Relaxed structures: amorphous Sb18Ge17Se65

A learned potential made each cell by melting and quenching, and set its density. DFT then relaxed only the atoms.

A cell of the glass (Ge14Sb14Se52), relaxed in r2SCAN-D3:
80
Lattice="13.603 0 0 0 13.603 0 0 0 13.603" pbc="T T T"
Se 11.924 8.923 0.071
Se 13.351 13.179 0.128
Se 3.517 4.052 0.211
Se 13.281 3.812 0.668
Se 3.779 13.476 0.661
Se 9.491 11.213 0.933
Se 1.918 10.042 1.104
Se 8.392 8.024 1.245
Ge 1.778 12.476 1.17
Ge 7.137 11.367 1.494
Ge 9.464 13.548 1.511
Se 7.127 4.384 1.561
Se 7.105 0.133 1.748
Ge 4.352 2.197 1.81
Se 4.701 7.606 1.785
Sb 1.821 4.811 1.882
Ge 6.778 6.59 2.295
Sb 12.754 10.04 2.334
Sb 13.152 0.908 2.353
Se 10.4 5.837 3.063
Se 0.295 7.891 3.228
Se 2.239 2.543 3.319
Se 10.819 0.127 3.428
Se 1.092 12.705 3.462
Se 10.706 3.599 3.676
Se 6.492 10.816 3.686
Ge 5.326 8.725 3.779
Se 10.473 9.203 3.784
Se 5.83 2.548 4.162
Ge 11.867 7.312 4.23
Se 6.772 6.996 4.629
Se 3.224 9.089 4.643
Se 9.015 3.285 5.292
Sb 3.858 3.208 5.472
Sb 10.57 11.139 5.818
Se 13.139 10.716 6.087
Se 12.476 6.672 6.428
Sb 0.256 0.644 6.605
Se 3.434 0.843 6.601
Sb 3.652 10.364 6.885
Se 11.207 0.346 7.042
Se 6.415 12.472 7.01
Se 0.356 3.134 7.227
Se 10.192 3.663 7.306
Sb 9.703 6.229 7.252
Se 6.462 2.946 7.58
Se 1.996 8.455 7.746
Se 9.946 9.577 7.736
Se 5.687 9.053 7.752
Sb 12.589 8.956 7.937
Ge 5.438 0.824 7.963
Se 7.458 6.159 9.01
Se 0.472 13.182 9.01
Sb 6.246 11.264 9.327
Ge 11.196 0.423 9.423
Se 11.11 6.556 9.444
Se 8.754 0.628 9.517
Ge 0.336 2.906 9.585
Sb 7.992 3.383 9.701
Se 3.714 11.289 10.009
Se 5.406 0.335 10.224
Se 1.743 1.103 10.201
Sb 2.889 8.832 10.154
Se 11.753 2.556 10.391
Se 1.28 4.831 10.493
Ge 9.066 6.826 10.602
Se 11.207 12.11 10.84
Se 0.635 9.948 10.921
Se 8.737 9.073 11.241
Se 6.208 3.099 11.663
Sb 8.965 13.009 11.828
Se 5.72 6.828 12.206
Se 9.36 5.288 12.355
Sb 13.21 5.551 12.375
Ge 7.052 4.939 12.85
Ge 7.133 8.588 12.938
Ge 0.563 8.985 13.039
Se 1.717 6.886 13.099
Se 5.871 10.606 13.232
Se 10.121 1.284 13.293

A cell of the glass (Ge13Sb14Se51), relaxed in r2SCAN-D3:
78
Lattice="13.4959 0 0 0 13.4959 0 0 0 13.4959" pbc="T T T"
Ge 6.092 8.378 0.239
Se 13.035 9.301 0.15
Se 9.404 3.592 0.33
Se 11.921 5.931 0.317
Se 0.981 2.838 0.645
Sb 6.961 4.433 0.553
Se 5.631 1.913 0.654
Se 8.99 13.445 0.916
Sb 11.49 11.419 1.203
Ge 7.95 11.338 1.376
Se 2.166 6.536 1.546
Ge 13.402 7.293 1.505
Se 2.875 10.101 1.526
Se 12.589 1.806 1.563
Ge 1.432 11.91 2.012
Se 9.646 9.881 2.214
Sb 4.902 0.33 2.408
Se 5.866 8.073 2.548
Se 7.028 4.76 3.119
Se 6.589 11.903 3.238
Se 2.485 0.112 3.256
Se 13.105 11.377 3.389
Ge 12.107 2.975 3.586
Sb 4.16 9.672 3.721
Sb 7.575 2.32 3.753
Se 13.022 7.852 3.794
Se 10.616 4.81 3.946
Se 11.249 0.915 4.481
Se 0.589 3.934 4.465
Se 5.292 1.484 4.64
Se 2.964 7.561 4.821
Ge 12.585 5.756 4.875
Se 6.988 7.564 5.712
Sb 8.871 11.289 5.917
Se 8.179 2.958 6.221
Se 4.547 4.507 6.158
Ge 4.733 6.863 6.184
Ge 10.135 1.624 6.427
Se 10.511 9.434 6.554
Se 2.296 13.2 6.904
Se 12.488 6.438 7.159
Se 0.882 9.745 7.245
Sb 3.282 10.753 7.307
Sb 13.43 12.151 7.364
Se 9.744 13.091 7.615
Se 6.941 10.942 7.692
Se 11.654 2.743 7.825
Ge 6.797 8.576 7.852
Sb 10.417 5.028 7.978
Se 4.577 7.833 8.384
Se 5.063 1.56 8.508
Se 1.916 3.649 8.707
Sb 4.491 4.085 8.72
Sb 9.967 9.779 9.172
Sb 7.54 1.533 9.295
Se 8.301 7.754 9.459
Se 3.674 11.128 9.835
Se 13.439 12.616 9.922
Sb 2.434 13.404 9.988
Se 12.033 8.49 10.085
Se 7.404 3.856 10.557
Se 11.017 5.137 10.582
Se 10.507 1.31 10.969
Ge 1.625 4.285 10.954
Se 1.196 6.635 11.101
Se 6.989 13.229 11.097
Ge 9.556 3.458 11.46
Se 10.493 11.243 11.836
Se 0.125 2.743 11.924
Ge 9.156 13.148 12.024
Se 4.321 8.185 12.161
Se 3.587 4.216 12.313
Sb 10.969 8.05 12.487
Se 2.876 13.362 12.689
Ge 2.842 6.455 12.778
Se 6.687 10.576 13.023
Se 0.736 12.607 13.327
Se 7.882 6.864 13.394

A cell of the glass (Ge13Sb14Se50), relaxed in r2SCAN-D3:
77
Lattice="13.4361 0 0 0 13.4361 0 0 0 13.4361" pbc="T T T"
Se 9.222 0.054 0.056
Sb 9.855 6.368 0.453
Sb 5.333 8.936 0.906
Se 3.063 10.275 1.012
Se 7.279 6.304 1.231
Se 5.346 13.12 1.478
Ge 7.655 0.07 1.839
Se 10.739 4.343 1.751
Sb 10.716 12.17 1.783
Se 4.391 6.654 1.912
Se 10.151 8.534 1.923
Sb 0.403 0.677 2.024
Ge 12.529 8.864 2.166
Se 0.846 3.212 2.436
Se 7.951 2.139 2.936
Se 0.092 6.864 2.917
Se 8.517 11.649 3.073
Se 11.488 0.779 3.162
Se 4.317 3.175 3.189
Se 13.342 10.713 3.404
Se 5.716 9.834 3.71
Sb 11.219 5.936 3.769
Se 1.955 13.407 3.944
Ge 6.018 2.07 4.313
Ge 4.073 6.818 4.324
Sb 2.183 2.561 4.563
Sb 7.632 8.215 4.651
Se 3.674 9.165 4.679
Se 5.305 13.337 4.977
Se 2.437 5.562 5.336
Se 6.108 6.312 5.449
Se 12.141 4.335 5.566
Se 11.43 8.633 5.716
Sb 12.352 11.093 5.903
Se 9.827 3.846 6.043
Se 8.98 13.253 6.15
Se 6.656 2.827 6.514
Ge 6.774 0.437 6.749
Se 12.298 0.947 6.718
Sb 1.502 8.317 6.72
Se 7.707 9.572 6.845
Ge 10.073 1.686 7.039
Se 1.134 10.9 7.195
Ge 9.938 9.116 7.494
Se 2.041 1.53 8.33
Se 3.504 7.983 8.391
Se 5.853 12.748 8.565
Se 0.022 7.324 8.698
Ge 13.194 1.652 8.773
Sb 2.303 4.091 8.848
Se 9.97 7.071 8.8
Se 10.756 10.829 8.777
Se 9.064 1.986 9.204
Se 12.321 3.85 9.151
Se 4.77 3.642 9.529
Ge 1.797 8.21 9.993
Sb 7.543 7.628 10.137
Sb 7.75 12.672 10.34
Se 12.44 0.517 10.716
Sb 11.262 8.495 10.665
Se 1.667 10.482 10.675
Sb 10.919 2.609 10.957
Se 7.862 5.152 10.968
Se 1.625 3.907 11.359
Se 6.905 1.361 11.635
Ge 3.776 2.978 11.561
Se 5.914 11.224 11.654
Se 5.165 7.56 11.836
Se 8.902 8.957 11.885
Se 3.169 0.712 11.985
Se 11.608 6.158 12.115
Se 1.775 7.145 12.122
Ge 6.237 5.593 12.605
Ge 5.307 13.318 12.559
Ge 1.639 9.42 12.792
Se 5.051 3.724 13.415
Se 12.835 9.836 13.421

A cell of the glass (Ge13Sb14Se50), relaxed in r2SCAN-D3:
77
Lattice="13.4361 0 0 0 13.4361 0 0 0 13.4361" pbc="T T T"
Ge 4.395 0.951 0.046
Se 5.734 2.874 0.298
Se 5.988 9.22 0.758
Se 11.566 13.2 1.002
Se 12.318 5.613 1.147
Sb 6.952 6.841 1.28
Sb 0.512 12.279 1.275
Sb 1.024 8.331 1.411
Se 12.555 10.089 1.53
Se 4.124 6.079 1.562
Se 9.367 8.056 1.766
Se 2.893 10.14 1.804
Ge 7.157 12.603 1.946
Se 8.89 4.146 2.024
Se 4.807 13.107 2.055
Ge 10.327 6.053 2.367
Se 8.521 0.876 2.915
Se 1.216 3.766 3.366
Ge 13.214 5.648 3.353
Se 4.146 8.96 3.431
Sb 11.867 0.839 3.469
Se 7.55 10.867 3.527
Se 0.869 0.031 3.617
Ge 7.488 4.424 3.941
Se 6.675 6.646 3.946
Se 1.051 7.559 3.879
Se 5.616 2.962 4.083
Se 11.19 5.806 4.588
Se 11.186 12.098 4.767
Sb 8.681 12.762 5.026
Sb 4.552 10.864 5.118
Se 1.946 10.664 5.465
Ge 0.994 3.135 5.63
Se 12.288 2.398 5.949
Se 8.601 3.807 5.967
Se 2.907 1.757 6.138
Ge 6.429 2.905 6.312
Sb 7.833 8.68 6.297
Se 5.295 8.962 6.737
Se 1.444 4.858 7.245
Se 6.17 0.743 7.256
Se 5.321 4.622 7.524
Ge 1.634 11.533 7.601
Se 0.376 0.097 7.733
Ge 3.286 3.455 7.755
Se 8.705 10.663 7.905
Se 10.14 0.962 7.955
Sb 11.555 12.199 8.057
Se 8.019 7.124 8.394
Se 0.32 9.696 8.411
Se 3.711 11.784 8.639
Sb 7.919 0.461 9.202
Ge 8.049 9.15 9.631
Se 7.791 2.93 9.945
Se 4.505 6.708 9.923
Se 3.59 2.663 9.967
Sb 0.817 6.83 10.065
Sb 11.393 4.268 10.373
Se 6.071 10.091 10.523
Sb 1.432 1.444 10.743
Ge 13.271 10.327 10.65
Ge 2.877 12.62 10.699
Se 11.761 12.108 10.758
Se 2.917 7.617 11.401
Se 0.28 4.717 11.469
Se 5.969 5.747 11.462
Se 12.625 8.226 11.55
Se 11.379 2.028 11.621
Se 9.263 8.947 11.661
Se 5.006 12.935 11.711
Se 1.835 10.803 11.888
Se 9.638 5.22 12.102
Sb 8.941 2.715 12.283
Ge 7.37 10.089 12.524
Sb 3.986 4.713 12.93
Se 2.105 1.625 13.328
Se 8.161 12.247 13.251

A cell of the glass (Ge14Sb14Se52), relaxed in r2SCAN-D3:
80
Lattice="13.603 0 0 0 13.603 0 0 0 13.603" pbc="T T T"
Se 4.352 0.645 0.018
Sb 9.535 7.954 0.061
Se 11.764 11.198 0.41
Sb 4.841 6.544 0.827
Sb 7.289 12.084 0.865
Sb 8.587 2.43 0.967
Se 5.102 9.123 1.082
Ge 2.345 0.279 1.189
Se 12.364 6.194 1.229
Sb 12.526 3.595 1.253
Se 2.044 11.528 1.444
Se 8.478 6.062 1.485
Se 2.235 6.456 1.572
Se 8.55 9.845 1.852
Se 8.902 0.055 2.096
Se 5.605 11.856 2.97
Sb 10.563 6.072 3.139
Se 12.589 9.272 3.067
Se 1.857 1.528 3.163
Sb 10.644 10.984 3.227
Se 10.966 3.519 3.334
Se 5.69 0.525 3.61
Se 4.724 4.605 3.825
Ge 2.854 6.077 3.765
Ge 3.54 0.559 4.555
Se 3.139 8.115 4.979
Se 1.369 4.639 5.087
Se 2.903 11.975 5.218
Sb 0.323 12.23 5.327
Se 7.724 3.187 5.435
Ge 12.189 8.933 5.399
Se 6.719 7.235 5.536
Se 10.011 9.797 5.519
Ge 3.617 3.986 5.824
Se 7.893 12.781 5.938
Se 12.237 6.669 6.001
Se 11.015 1.46 6.06
Se 9.423 4.724 6.054
Ge 8.679 1.277 6.57
Se 3.851 1.813 6.57
Ge 4.672 7.425 6.696
Se 0.182 10.062 6.739
Ge 0.898 6.425 7.008
Ge 8.098 6.35 7.243
Se 0.571 0.183 7.386
Se 4.056 5.331 7.715
Ge 11.887 0.432 7.975
Se 13.077 4.507 8.217
Se 9.414 8.04 8.306
Se 10.856 12.013 8.541
Se 5.015 12.92 8.514
Se 5.02 8.719 8.641
Sb 7.642 12.384 8.57
Se 8.192 1.305 8.879
Sb 3.596 10.899 9.105
Se 7.189 5.353 9.196
Se 0.059 7.929 9.76
Se 2.108 1.51 9.907
Se 11.732 1.752 9.984
Ge 0.209 2.903 9.981
Ge 12.697 5.881 10.206
Ge 8.745 6.832 10.227
Se 3.865 2.93 10.477
Se 10.456 9.77 11.039
Sb 10.891 12.371 11.195
Se 10.581 5.697 11.297
Se 0.599 11.12 11.313
Se 4.728 10.757 11.426
Se 0.332 4.488 11.739
Se 8.403 12.769 11.712
Se 4.011 6.772 12.01
Se 7.532 7.843 12.008
Sb 12.721 9.1 12.047
Se 7.415 1.728 12.334
Se 6.206 3.927 12.666
Sb 3.257 9.186 12.84
Sb 3.798 3.115 13.058
Se 10.765 2.639 13.221
Se 0.417 0.754 13.48
Ge 0.273 12.006 13.518

A cell of the glass (Ge13Sb14Se51), relaxed in r2SCAN-D3:
78
Lattice="13.4959 0 0 0 13.4959 0 0 0 13.4959" pbc="T T T"
Se 6.114 4.212 0.625
Se 7.735 0.277 0.75
Se 4.069 1.266 0.752
Se 3.532 7.544 0.856
Se 11.399 12.826 0.871
Sb 10 1.59 0.95
Se 10.124 5.489 1.153
Sb 1.54 6.05 1.317
Se 1.638 11.828 1.375
Sb 5.964 6.631 1.638
Se 0.551 1.961 1.666
Ge 4.981 2.883 2.203
Ge 13.333 13.234 2.166
Ge 3.325 13.17 2.344
Se 5.14 11.735 2.78
Ge 6.832 13.413 2.922
Sb 11.972 4.085 3.009
Ge 9.402 6.145 3.203
Se 8.756 8.415 3.338
Se 10.254 2.127 3.405
Se 3.321 4.167 3.353
Se 12.959 8.755 3.625
Ge 1.632 2.457 3.757
Sb 11.248 10.778 3.795
Se 6.275 1.927 3.984
Se 8.401 12.12 4.139
Se 7.463 5.149 4.26
Se 5.396 8.571 4.418
Se 12.855 12.75 4.401
Se 2.767 0.527 4.49
Se 10.999 5.561 4.866
Se 0.069 3.314 5.197
Sb 7.448 7.423 5.49
Se 1.725 6.545 5.739
Ge 0.083 8.305 5.821
Se 2.862 10.34 5.76
Sb 3.765 7.962 6.325
Se 10.602 10.64 6.367
Ge 8.955 12.348 6.46
Se 9.54 1.124 6.901
Se 5.282 5.752 6.867
Se 0.939 10.178 7.035
Se 11.814 7.517 7.189
Se 13.161 0.059 7.734
Sb 4.646 0.292 7.795
Se 2.946 2.302 7.846
Se 7.241 11.432 7.844
Ge 11.293 1.235 8.508
Se 11.736 3.572 8.63
Ge 1.567 0.778 8.989
Sb 9.206 5.873 8.964
Ge 5.484 6.676 9.034
Se 3.693 8.283 9.017
Se 2.862 12.306 9.023
Se 7.506 7.798 9.431
Sb 12.839 8.064 9.501
Se 1.225 4.948 9.603
Se 12.067 10.543 9.635
Se 5.943 1.131 9.862
Sb 7.533 12.612 10.212
Se 5.056 4.993 10.604
Se 10.835 6.918 10.656
Se 10.635 0.895 10.788
Ge 10.753 3.279 10.793
Se 8.619 4.248 10.96
Sb 2.86 6.261 11.229
Se 1.142 1.239 11.276
Ge 0.742 3.553 11.424
Se 5.895 10.968 11.428
Se 9.391 10.28 11.898
Sb 12.862 10.974 12.068
Se 1.325 9.273 12.446
Se 12.21 3.965 12.566
Se 0.188 7.232 12.807
Se 6.856 7.55 12.886
Se 2.468 4.235 13.017
Se 11.14 9.366 13.203
Sb 7.325 10.071 13.43
